Relaxed surfaces of Ta9W6In2Tl (Pmmn)

Miller indices refer to the conventional cell with roughly a = 3.2 Å, b = 3.2 Å, c = 64.0 Å. A slab's termination, or an adsorbate's site, needn't be the most stable one. Unless it was free, the lattice is the bulk crystal's, which may come from another functional.

A (001) slab (4 In, 18 Ta, 2 Tl and 12 W atoms), relaxed in r2SCAN:
36
Lattice="3.242 0 0 0 3.2412 0 0 0 76.2552" pbc="T T F"
Tl 2.431 0.81 7.58
In 0.81 2.431 10.12
In 2.431 2.431 12.783
Ta 0.81 0.81 14.757
W 2.431 2.431 16.242
Ta 0.81 0.81 17.869
W 2.431 2.431 19.495
Ta 0.81 0.81 21.051
Ta 2.431 2.431 22.795
W 0.81 0.81 24.355
Ta 2.431 2.431 25.973
W 0.81 0.81 27.593
Ta 2.431 2.431 29.152
Ta 0.81 0.81 30.898
W 2.431 2.431 32.457
Ta 0.81 0.81 34.077
W 2.431 2.431 35.696
Ta 0.81 0.81 37.255
Ta 2.431 2.431 39
W 0.81 0.81 40.559
Ta 2.431 2.431 42.179
W 0.81 0.81 43.799
Ta 2.431 2.431 45.357
Ta 0.81 0.81 47.103
W 2.431 2.431 48.663
Ta 0.81 0.81 50.282
W 2.431 2.431 51.901
Ta 0.81 0.81 53.46
Ta 2.431 2.431 55.204
W 0.81 0.81 56.76
Ta 2.431 2.431 58.386
W 0.81 0.81 60.014
Ta 2.431 2.431 61.498
In 0.81 0.81 63.472
In 2.431 0.81 66.135
Tl 0.81 2.431 68.676

A (113) slab (20 In, 90 Ta, 10 Tl and 60 W atoms), relaxed in r2SCAN with the first 98 atoms held:
180
Lattice="4.5843 0 0 2.2939 64.7337 0 0 0 29.4059" pbc="T T F"
Ta 4.582 14.413 11.775
W 2.291 57.991 11.82
Ta 2.29 16.148 11.961
In 1.144 27.175 11.986
In 4.583 38.172 12.008
Ta 4.583 59.604 11.993
W 4.582 17.698 12.126
Ta 2.291 40.127 12.217
W 2.291 61.217 12.165
Ta 2.29 19.315 12.299
Tl 3.437 29.774 12.264
Ta 4.583 62.768 12.331
W 4.583 41.609 12.376
W 4.582 20.933 12.472
Ta 2.291 43.227 12.548
Ta 2.291 64.508 12.517
Ta 2.29 22.416 12.63
Tl 5.729 32.769 12.584
W 2.29 1.325 12.682
W 4.583 44.845 12.721
In 4.582 24.37 12.839
Ta 4.582 2.938 12.855
In 3.437 35.368 12.861
Ta 2.291 46.394 12.887
W 2.29 4.552 13.027
Ta 4.583 48.129 13.072
Ta 4.582 6.102 13.193
W 2.291 49.681 13.238
Ta 2.29 7.842 13.379
Ta 4.583 51.293 13.41
W 4.582 9.394 13.544
W 2.291 52.904 13.582
Ta 2.29 11.006 13.717
Ta 4.583 54.456 13.748
W 4.582 12.617 13.889
Ta 2.291 56.197 13.934
Ta 2.29 14.17 14.055
W 4.583 57.747 14.1
Ta 4.582 15.905 14.24
In 3.436 26.931 14.265
In 2.29 37.928 14.288
Ta 2.291 59.36 14.272
W 2.29 17.454 14.405
W 4.583 60.973 14.444
Tl 1.144 29.53 14.543
Ta 4.582 39.883 14.496
Ta 4.582 19.072 14.578
Ta 2.291 62.525 14.61
W 2.29 41.365 14.655
W 2.29 20.69 14.751
Ta 4.582 42.983 14.828
Ta 4.583 64.265 14.796
Ta 4.582 22.172 14.909
Tl 3.436 32.525 14.863
W 4.581 1.082 14.962
W 2.29 44.601 15
Ta 2.289 2.695 15.134
In 2.29 24.127 15.118
In 5.728 35.124 15.141
Ta 4.582 46.151 15.166
W 4.581 4.308 15.306
Ta 2.29 47.886 15.351
Ta 2.289 5.859 15.472
W 4.582 49.438 15.517
Ta 4.581 7.599 15.658
Ta 2.29 51.05 15.689
W 2.289 9.151 15.824
W 4.582 52.661 15.861
Ta 4.581 10.762 15.996
Ta 2.29 54.213 16.027
W 2.289 12.374 16.168
Ta 4.582 55.953 16.213
Ta 4.581 13.926 16.334
W 2.29 57.504 16.379
Ta 2.289 15.661 16.519
In 1.143 26.688 16.544
In 4.582 37.685 16.567
Ta 4.582 59.117 16.551
W 4.581 17.211 16.685
W 2.29 60.73 16.723
Tl 3.435 29.287 16.822
Ta 2.29 39.64 16.776
Ta 2.289 18.828 16.857
W 4.582 41.122 16.934
Ta 4.582 62.281 16.889
W 4.581 20.446 17.03
Tl 5.728 32.282 17.142
Ta 2.29 42.74 17.107
Ta 2.29 64.021 17.075
W 2.288 0.839 17.241
Ta 2.289 21.929 17.189
W 4.582 44.358 17.28
Ta 4.581 2.451 17.413
In 4.581 23.883 17.397
In 3.435 34.881 17.42
Ta 2.29 45.907 17.445
W 2.288 4.065 17.585
Ta 4.582 47.642 17.63
In 4.564 40.189 5.958
Tl 2.396 35.631 7.593
In 4.659 37.879 7.843
Ta 2.27 40.836 7.761
W 4.573 42.326 7.837
Ta 2.283 43.84 8.084
W 4.582 45.446 8.226
Ta 2.291 46.923 8.378
Ta 4.582 48.692 8.569
W 2.291 50.199 8.738
Ta 4.582 51.795 8.943
W 2.29 53.401 9.086
Ta 4.583 54.914 9.244
Ta 2.292 56.721 9.438
W 4.584 58.23 9.601
In 2.343 38.486 9.725
Ta 4.584 40.467 9.767
Ta 2.291 59.84 9.804
W 4.583 61.454 9.946
W 2.289 41.932 10.111
Ta 2.291 62.969 10.11
Tl 3.281 33.403 10.188
Ta 2.289 0.049 10.303
Ta 4.581 43.539 10.297
W 4.582 1.563 10.463
W 2.289 45.143 10.456
In 5.649 35.725 10.59
Ta 4.581 46.684 10.619
Ta 2.29 3.174 10.667
W 4.582 4.791 10.809
Ta 2.29 48.393 10.804
Ta 2.29 6.305 10.972
W 4.583 49.942 10.963
Ta 2.291 51.552 11.143
Ta 4.581 8.125 11.168
W 2.289 9.648 11.328
W 4.583 53.163 11.306
Ta 4.582 11.256 11.526
Ta 2.291 54.718 11.471
W 2.29 12.881 11.656
Ta 4.583 56.434 11.656
Ta 4.581 5.621 17.75
W 2.289 49.174 17.75
Ta 2.289 7.337 17.935
Ta 4.582 50.799 17.88
W 4.581 8.893 18.1
W 2.291 52.407 18.078
Ta 4.583 53.93 18.238
Ta 2.289 10.503 18.263
W 4.582 12.113 18.443
Ta 2.29 55.751 18.434
Ta 2.29 13.663 18.602
W 4.582 57.264 18.597
Ta 2.29 58.881 18.739
Ta 4.583 15.371 18.786
In 3.515 26.331 18.816
W 2.291 16.913 18.95
W 4.582 60.492 18.943
Ta 4.583 18.516 19.109
Ta 2.29 62.006 19.102
Tl 1.299 28.653 19.218
W 2.291 20.123 19.295
Ta 4.583 63.82 19.296
W 4.581 0.601 19.46
Ta 2.288 2.216 19.602
Ta 4.58 21.589 19.639
In 2.237 23.569 19.681
W 4.58 3.825 19.804
Ta 2.288 5.334 19.968
Ta 4.581 7.141 20.162
W 2.289 8.655 20.319
Ta 4.582 10.26 20.463
W 2.289 11.857 20.668
Ta 4.582 13.363 20.837
Ta 2.289 15.132 21.028
W 4.582 16.609 21.179
Ta 2.297 18.216 21.321
W 4.591 19.73 21.569
Ta 2.31 21.22 21.644
In 4.505 24.176 21.563
Tl 2.184 26.424 21.813
In 4.6 21.866 23.448
